Relaxed structures: amorphous Si70B23Ba7 oxynitride with 65% N

A learned potential made each cell by melting and quenching, and DFT then relaxed it at 0 K.

A cell of the glass, with its volume free (B10Ba3N38O21Si30), relaxed in r2SCAN+rVV10:
102
Lattice="10.7051 0 0 0 10.7051 0 0 0 10.7051" pbc="T T T"
O 4.867 1.535 0.094
N 9.683 4.04 0.059
O 8.456 9.619 0.175
B 1.173 5.289 0.324
N 0.568 8.922 0.306
Si 8.542 5.306 0.502
Si 8.231 0.43 0.742
N 9.065 6.954 0.788
B 3.186 4.307 0.873
O 3.073 8.631 1.018
O 6.189 3.374 1.123
N 4.309 5.131 1.225
B 5.565 4.495 1.544
O 6.825 0.491 1.554
N 9.67 0.537 1.569
Si 10.066 3.985 1.74
N 0.678 5.112 1.671
Si 10.672 9.805 1.67
O 2.72 3.34 1.796
N 8.523 4.579 2.094
Si 8.542 7.817 2.284
B 4.734 6.027 2.357
N 6.046 5.429 2.541
Si 3.589 8.63 2.575
O 9.95 8.624 2.557
O 4.76 9.837 2.603
Si 1.574 4.102 2.734
N 0.14 2.895 2.841
Si 6.313 10.356 2.844
N 0.934 10.693 2.821
N 7.27 8.927 2.9
Si 10.399 1.217 2.953
N 4.149 7.093 3.153
Si 7.52 5.174 3.309
N 8.173 6.724 3.621
Ba 3.263 1.128 3.711
N 2.459 9.048 3.824
O 4.592 3.347 4.047
N 2.168 4.988 3.963
B 1.234 9.817 3.996
N 6.221 1.008 4.084
O 9.487 0.939 4.31
O 7.258 3.829 4.298
Si 6.033 2.761 4.538
Si 7.415 8.086 4.479
Si 3.303 4.186 4.877
Si 4.373 6.966 4.936
Ba 0.118 7.089 5.083
N 5.861 7.875 5.244
B 3.099 9.066 5.206
N 0.513 9.782 5.188
N 8.655 8.829 5.276
Si 9.584 10.192 5.272
B 6.268 0.861 5.548
N 4.011 10.067 5.518
N 4.364 5.392 5.623
N 2.412 2.952 5.658
Ba 9.873 3.204 5.999
N 3.081 7.774 5.965
N 6.018 2.172 6.178
N 8.723 5.556 6.189
Si 5.318 9.268 6.203
N 6.572 10.419 6.313
B 7.537 5.562 6.689
N 9.021 0.182 6.867
B 7.677 10.314 7.215
Si 2.45 3.196 7.285
Si 4.635 5.175 7.311
N 6.419 5.226 7.51
Si 5.235 2.381 7.733
N 4.065 3.615 7.693
Si 3.415 7.808 7.743
N 4.939 8.549 7.732
B 10.068 10.603 7.699
O 1.5 4.484 7.84
O 1.929 1.932 8.133
O 4.551 0.995 8.275
N 3.531 6.178 8.263
O 8.669 3.487 8.448
N 0.405 10.35 8.402
N 7.387 9.688 8.456
Si 7.201 4.288 8.731
N 6.166 3.003 9.033
Si 2.127 5.459 9.032
O 2.499 8.443 8.98
Si 5.881 8.982 9.023
Si 1.18 0.922 9.131
O 9.493 7.912 9.11
Si 8.154 8.68 9.584
O 10.641 1.851 9.728
Si 4.138 0.501 9.787
Si 9.278 2.715 9.818
O 6.738 7.877 9.899
N 0.833 6.275 9.989
N 2.465 0.2 10.114
O 7.392 5.198 10.074
O 4.954 9.82 10.054
N 7.953 1.751 10.44
Si 10.421 7.503 10.419
Si 2.192 9.186 10.428
N 2.328 4.559 10.473
Si 6.287 2.328 10.586

A cell of the glass, with its volume free (B9Ba3N37O19Si29), relaxed in r2SCAN+rVV10:
97
Lattice="10.6165 0 0 0 10.6165 0 0 0 10.6165" pbc="T T T"
N 9.132 3.729 0.062
N 1.079 4.115 0.182
Si 10.093 5.125 0.277
N 10.438 9.347 0.326
O 0.155 1.49 0.508
O 5.587 5.829 0.499
O 4.239 1.017 0.665
Ba 2.043 7.76 0.684
Si 0.732 0.014 0.84
Si 5.691 4.229 0.907
N 4.079 3.646 1.233
N 4.473 8.572 1.191
Si 2.399 4.059 1.635
O 9.908 6.035 1.621
Si 3.959 2.023 1.901
B 5.362 9.26 1.867
N 2.293 2.423 2.343
N 6.559 3.96 2.399
N 2.09 5.514 2.372
N 1.074 0.216 2.576
N 6.164 9.842 2.69
O 9.406 3.886 2.993
B 1.389 1.574 3.126
N 5.194 1.557 3.132
Si 9.679 5.526 3.201
O 1.391 8.201 3.318
B 6.24 0.436 3.367
Si 7.845 4.087 3.533
Si 5.734 3.09 3.633
Si 1.696 6.559 3.618
Si 0.642 9.624 3.724
O 9.655 9.424 3.865
N 8.194 5.699 4.041
O 4.489 3.994 4.084
N 0.212 6.05 4.326
N 7.269 0.351 4.449
N 0.966 1.954 4.509
N 3.057 6.559 4.649
N 7.08 3.066 4.706
Ba 4.973 8.604 4.822
Si 8.318 9.585 4.786
Si 3.491 4.876 4.897
O 7.579 8.117 4.851
O 1.256 10.2 5.155
B 0.949 3.265 5.26
B 1.236 0.926 5.487
N 2.141 4.023 5.479
Si 7.736 6.554 5.472
Si 7.237 1.633 5.661
N 6.185 6.132 5.938
Si 10.536 5.62 5.983
N 10.405 3.84 6.069
B 2.939 6.672 6.149
O 8.786 9.704 6.33
N 3.853 5.352 6.536
N 5.884 1.326 6.642
N 8.739 1.61 6.583
N 9.093 6.304 6.687
O 1.607 1.326 6.776
B 2.285 4.744 6.83
N 1.455 6.142 6.758
B 5.269 5.917 6.935
N 3.216 7.856 7.039
Si 9.453 2.982 7.276
Si 8.793 0.185 7.534
N 5.863 9.008 7.551
Si 5.873 0.146 7.81
N 2.021 3.948 8.023
Si 1.515 2.306 8.062
O 8.203 3.681 8.054
Si 1.919 7.268 8.078
Si 4.598 7.958 8.068
Ba 4.784 3.249 8.178
N 5.308 6.399 8.335
O 10.103 10.516 8.432
Si 9.033 6.512 8.468
N 7.435 0.001 8.612
N 10.525 2.513 8.587
O 0.864 8.375 8.555
O 4.573 0.425 8.835
N 8.795 8.19 8.8
Si 7.22 8.917 8.828
O 2.546 1.805 9.22
Si 1.452 5.025 9.271
N 10.41 5.769 9.306
N 2.499 6.283 9.3
Si 10.197 9.126 9.307
N 7.794 5.784 9.438
O 4.002 8.557 9.486
Si 7.804 4.053 9.617
Si 6.276 6.458 9.776
Si 3.399 0.622 9.961
N 6.354 8.164 10.115
N 6.359 3.483 10.166
Si 10.466 2.77 10.271
B 4.962 8.471 10.502
O 2.181 10.379 10.599

A cell of the glass, with its volume free (B10Ba3N38O21Si30), relaxed in r2SCAN+rVV10:
102
Lattice="10.8355 0 0 0 10.8355 0 0 0 10.8355" pbc="T T T"
B 7.577 5.278 0.068
Si 9.16 7.408 0.06
Si 5.014 5.003 0.216
Ba 0.677 0.587 0.561
N 10.444 3.504 0.694
O 5.31 3.516 0.819
N 5.193 0.934 0.918
Si 3.949 7.821 0.946
O 7.773 7.778 0.933
B 7.812 0.467 1.076
Si 6.992 9.19 1.07
N 7.836 1.951 1.241
Si 0.925 6.691 1.23
N 10.334 7.508 1.245
N 7.886 4.671 1.299
N 4.199 6.116 1.309
N 5.291 8.945 1.315
Si 6.098 2.32 1.527
Si 8.853 3.375 1.545
N 2.957 10.309 1.815
Si 4.603 10.47 1.949
N 2.419 7.644 2.072
Si 0.455 3.819 2.205
N 7.49 10.41 2.195
N 1.311 5.339 2.326
N 1.494 2.52 2.455
Si 2.967 5.952 2.559
O 0.654 9.752 2.672
Si 2.218 9.268 2.871
O 9.796 3.609 2.982
O 5.748 2.37 3.102
Ba 8.856 6.268 3.45
B 1.984 2.068 3.556
O 9.643 10.723 3.65
B 10.615 9.794 3.715
N 4.977 10.661 3.654
Si 8.04 10.516 3.789
N 3.639 5.577 4.026
Si 5.765 1.229 4.262
O 7.708 9.101 4.518
N 5.202 7.948 4.616
N 2.63 9.383 4.633
N 7.429 0.972 4.662
O 2.406 1.612 4.674
O 0.006 8.985 4.771
Si 4.385 9.495 4.843
N 6.605 5.51 4.897
Si 5.087 6.221 4.859
Si 2.778 5.285 5.549
Si 6.522 8.618 5.528
N 4.977 1.826 5.627
N 1.241 5.792 5.721
O 9.204 7.083 5.697
O 8.084 3.341 5.805
Si 1.258 9.313 5.764
Si 3.355 2.108 5.939
Si 8.039 1.748 6.076
Si 7.098 4.594 6.222
N 3.225 3.738 6.266
N 5.469 9.811 6.261
N 4.277 5.843 6.381
O 9.486 1.234 6.533
B 8.227 6.824 6.494
O 0.744 10.632 6.587
B 5.797 2.387 6.709
B 4.468 4.422 6.654
O 7.115 7.691 6.692
O 1.418 8.254 6.924
N 5.714 3.798 6.999
O 3.027 1.052 7.108
Si 1.076 6.667 7.107
N 6.803 1.491 7.248
N 8.049 5.568 7.305
Si 10.57 0.626 7.552
Si 6.124 10.756 7.62
O 10.523 6.52 7.956
O 7.459 9.866 8.044
O 2.294 6.393 8.234
Si 9.376 5.427 8.316
N 0.756 1.733 8.376
Ba 5.247 7.198 8.47
Si 2.351 0.997 8.575
B 0.603 3.159 8.613
N 10.217 3.985 8.788
O 9.804 10.74 8.813
N 5.153 0.002 8.964
N 1.802 3.794 9.014
Si 8.49 9.897 9.285
N 2.151 10.347 9.332
Si 2.219 5.393 9.475
B 3.071 3.381 9.575
O 9.061 8.405 9.604
N 3.344 1.967 9.694
B 2.763 9.256 9.768
N 3.724 4.644 9.939
Si 4.671 0.977 10.134
N 9.013 5.784 10.122
N 6.367 5.662 10.314
N 3.328 8.153 10.257
Si 10.468 4.724 10.354
N 1 5.814 10.574
N 7.766 10.396 10.757

A cell of the glass, with its volume free (B10Ba3N38O21Si30), relaxed in r2SCAN+rVV10:
102
Lattice="10.9688 0 0 0 10.9688 0 0 0 10.9688" pbc="T T T"
N 9.822 4.02 0.029
N 1.771 4.336 0.019
N 4.677 0.141 0.153
N 10.539 9.128 0.323
Si 3.321 10.014 0.288
N 9.016 6.799 0.394
Si 0.415 3.403 0.507
N 2.035 0.218 0.599
Si 3.269 4.271 1.001
N 3.675 2.475 1.161
O 4.049 8.769 1.181
B 5.666 0.035 1.263
Si 10.08 7.849 1.298
Si 5.66 8.367 1.268
N 6.546 9.863 1.345
Si 2.108 1.511 1.731
O 4.52 5.165 1.717
N 0.846 2.636 1.983
N 0.075 6.7 2.11
N 5.591 1.02 2.389
N 9.199 8.679 2.646
Si 7.558 9.191 2.632
Si 4.26 2.088 2.742
N 2.516 4.347 2.707
N 6.505 7.776 2.653
B 0.023 5.705 2.925
N 2.864 1.248 3.247
B 1.294 3.593 3.174
Si 4.025 4.871 3.286
O 0.496 8.903 3.646
O 4.702 3.335 3.728
N 0.107 4.541 3.667
N 7.249 4.986 3.679
B 10.089 9.095 3.663
Si 6.527 0.875 3.754
N 7.547 10.474 3.781
B 7.292 3.723 3.935
Si 6.533 6.513 3.863
N 4.834 6.168 4.167
N 7.297 2.372 4.306
B 1.866 1.312 4.37
Si 1.7 9.485 4.526
N 1.243 2.617 4.577
O 9.66 9.759 4.827
B 8.511 10.489 4.827
N 1.637 0.057 5.016
Si 10.947 3.696 5.138
O 7.345 7.342 5.064
N 2.805 8.358 5.069
Si 3.633 6.727 5.224
O 5.812 0.797 5.325
N 2.783 5.331 5.488
O 9.476 3.004 5.64
O 8.4 0.442 5.842
Si 7.19 1.541 5.872
Ba 4.14 3.141 6.491
B 3.177 8.456 6.479
N 0.227 4.53 6.614
Si 7.832 7.661 6.578
O 4.146 7.464 6.667
Ba 10.838 0.751 6.816
Si 1.745 5.312 6.801
O 7.984 4.843 6.915
O 9.415 7.325 6.86
Si 8.662 3.396 7.026
O 7.617 9.243 6.97
O 1.199 6.851 7.084
N 7.343 2.296 7.35
O 2.645 9.152 7.485
O 6.744 6.933 7.556
Si 10.737 7.109 7.846
B 10.566 4.521 7.946
N 2.475 4.532 8.087
Si 6.994 5.415 8.122
N 9.795 3.295 8.275
N 5.593 4.588 8.327
Si 7.875 9.856 8.472
O 6.75 0.054 8.718
N 0.158 8.516 8.685
N 1.208 0.002 8.791
N 10.46 5.68 8.813
Si 1.64 9.409 8.77
O 9.362 10.535 8.766
Si 6.953 1.661 8.974
Ba 4.035 6.771 9.217
B 5.216 3.863 9.483
N 8.227 8.599 9.547
N 2.84 2.053 9.626
Si 2.624 3.826 9.562
N 7.802 5.671 9.59
N 5.598 2.42 9.699
Si 9.929 9.225 9.782
O 8.249 1.909 9.921
Si 9.665 2.697 9.883
Si 1.483 1.009 10.028
O 2.741 9.099 10.014
N 4.113 4.334 10.312
Si 9.399 5.506 10.274
N 0.17 2.03 10.389
Si 7.683 7.217 10.37
Si 4.257 1.763 10.589
O 6.114 7.491 10.905

A cell of the glass, with its volume free (B9Ba3N37O19Si29), relaxed in r2SCAN+rVV10:
97
Lattice="10.5894 0 0 0 10.5894 0 0 0 10.5894" pbc="T T T"
N 7.433 2.376 0.069
B 8.485 3.365 0.159
O 9.894 8.26 0.167
Si 4.583 0.673 0.262
N 6.155 0.021 0.426
N 2.693 6.43 0.613
O 5.128 8.197 0.587
O 8.186 4.563 0.734
Si 9.423 5.648 0.715
Si 2.211 0.078 0.77
O 7.382 8.659 0.781
N 9.306 0.665 0.944
Si 7.574 0.941 0.948
Ba 3.128 3.549 1.017
N 0.437 4.987 1.044
N 2.556 8.989 1.134
Si 3.689 7.782 1.237
B 6.075 9.218 1.16
Si 8.81 8.304 1.389
N 3.533 0.9 1.669
Si 1.494 6.066 1.848
N 8.827 6.691 1.939
B 1.487 8.888 2.063
N 0.98 10.259 2.086
Si 9.981 0.073 2.518
O 7.329 1.053 2.547
N 5.668 9.458 2.601
N 1.26 7.563 2.73
O 9.183 9.223 2.65
N 3.991 7.266 2.865
B 8.024 6.47 3.129
Si 3.413 1.233 3.397
N 2.181 5.305 3.368
Si 5.383 7.983 3.415
Si 6.316 0.171 3.459
N 2.449 2.603 3.586
N 6.989 7.362 3.611
Si 2.52 6.971 3.821
N 5.1 1.358 3.86
O 8.277 5.341 3.94
N 9.749 0.866 4.004
O 6.964 3.46 4.074
Si 2.795 4.018 4.404
Ba 10.216 3.308 4.561
B 7.188 4.715 4.579
O 2.938 0.171 4.697
Si 5.621 2.711 4.698
N 7.3 10.083 4.736
N 4.476 3.991 4.828
Si 7.036 8.416 5.02
Si 8.819 0.164 5.207
N 5.283 8.349 5.156
N 2.603 7.396 5.407
N 6.463 5.21 5.735
O 1.985 4.3 5.916
Si 3.786 8.363 5.904
B 5.036 4.738 5.952
O 6.112 2.202 6.17
N 7.969 7.711 6.217
Si 2.833 0.342 6.305
N 9.581 9.67 6.399
N 8.389 1.243 6.59
B 9.142 8.337 6.821
Si 7.368 6.196 6.883
B 7.067 1.641 6.962
N 3.461 9.562 7.092
N 2.308 1.551 7.213
N 4.283 4.796 7.189
O 8.787 5.452 7.341
Si 2.521 4.581 7.464
Si 9.413 0.294 7.67
N 9.638 7.644 8.02
N 6.341 6.518 8.145
O 6.63 1.358 8.275
O 2.143 5.98 8.28
B 9.436 6.257 8.304
N 10.418 1.312 8.525
Si 5.389 5.214 8.471
Si 1.46 1.842 8.63
N 1.568 3.642 8.76
O 6.312 3.912 8.783
Ba 6.275 9.019 8.77
Si 2.798 9.339 8.812
O 8.958 9.91 8.946
N 1.173 9.265 8.988
O 3.609 7.893 9.055
Si 10.234 8.754 9.221
Si 6.283 2.464 9.439
Si 3.07 6.445 9.539
N 9.885 5.706 9.572
O 4.334 5.388 9.702
Si 0.303 4.334 9.843
N 3.514 10.481 9.839
O 4.834 2.183 10.151
Si 10.269 1.429 10.3
N 9.807 3.08 10.305
N 1.415 1.397 10.438

A cell of the glass, with its volume free (B10Ba3N38O21Si30), relaxed in r2SCAN+rVV10:
102
Lattice="10.7964 0 0 0 10.7964 0 0 0 10.7964" pbc="T T T"
O 7.215 0.841 0.018
Si 0.36 6.85 0.014
N 1.554 7.917 0.143
O 9.41 7.601 0.539
B 2.069 9.048 0.566
B 5.906 4.943 0.822
N 0.428 5.377 0.806
N 6.858 3.907 1.117
Si 9.658 4.819 1.063
N 2.692 10.111 1.051
B 6.677 0.636 1.291
Si 10.434 1.808 1.348
B 6.815 8.895 1.35
O 9.624 3.207 1.377
O 4.975 5.651 1.546
O 1.189 2.173 1.823
O 4.505 8.325 1.81
N 6.135 1.747 2.015
N 6.922 7.56 1.995
N 6.785 10.158 1.972
B 6.987 2.882 2.214
Si 8.632 7.416 2.257
N 8.896 5.655 2.407
Si 5.342 7.054 2.395
Si 3.569 9.61 2.408
N 10.409 0.586 2.512
Ba 2.385 4.566 2.641
B 1.042 1.06 2.798
N 9.102 8.83 2.915
N 4.579 10.692 3.243
Si 5.097 1.53 3.403
N 7.85 2.995 3.427
Si 9.816 10.161 3.608
Si 6.191 10.264 3.627
N 1.919 0.658 3.736
N 4.225 2.886 3.731
Si 8.101 4.696 3.651
O 6.532 5.177 3.832
N 2.74 8.809 3.751
N 4.661 6.79 3.948
O 6.446 8.91 4.434
N 6.433 0.921 4.518
Si 1.802 10.029 4.543
N 0.202 9.382 4.61
Si 3.343 7.563 4.669
Si 7.861 1.782 4.847
O 2.305 6.314 4.948
Si 5.516 5.724 4.994
N 9.162 0.583 5.065
N 8.821 5.018 5.134
Si 3.724 3.15 5.285
N 2.065 3.706 5.625
N 4.368 4.72 5.827
N 8.678 7.887 5.807
Si 7.016 8.338 5.819
Si 10.277 8.477 5.872
Si 8.224 6.26 6.134
N 6.52 6.668 6.053
B 0.861 3.034 6.18
Si 2.689 5.232 6.169
N 2.477 10.232 6.167
N 0.861 1.563 6.3
O 3.779 1.844 6.271
O 3.756 7.95 6.278
N 7.904 2.71 6.426
O 0.216 7.117 6.427
Si 10.193 0.587 6.516
Si 9.094 4.024 6.538
Si 2.427 1.035 6.704
N 10.673 3.764 6.865
N 6.585 9.259 7.126
N 10.485 9.704 7.074
Si 3.118 9.124 7.226
B 6.652 10.515 7.419
N 8.541 5.34 7.56
B 7.327 2.269 7.689
N 2.306 5.741 7.721
Si 1.042 6.805 7.797
N 6.732 0.947 7.957
O 1.649 8.434 7.978
O 9.668 1.087 8.062
B 0.647 9.5 8.083
O 2.538 1.164 8.374
N 3.968 9.643 8.551
Ba 5.374 7.271 8.709
N 7.113 2.929 9.031
Si 9.125 6.002 8.971
O 8.223 7.404 9.046
N 10.753 6.558 9.113
Si 3.745 0.361 9.173
Ba 1.112 3.588 9.202
O 0.727 10.284 9.182
Si 10.094 0.28 9.412
Si 6.296 1.465 9.602
O 9.125 9.869 9.838
N 4.696 1.387 9.97
Si 7.342 4.104 10.216
O 6.077 5.244 10.235
Si 8.464 8.482 10.232
N 8.852 4.91 10.272
O 10.356 1.389 10.556
O 6.965 8.804 10.744
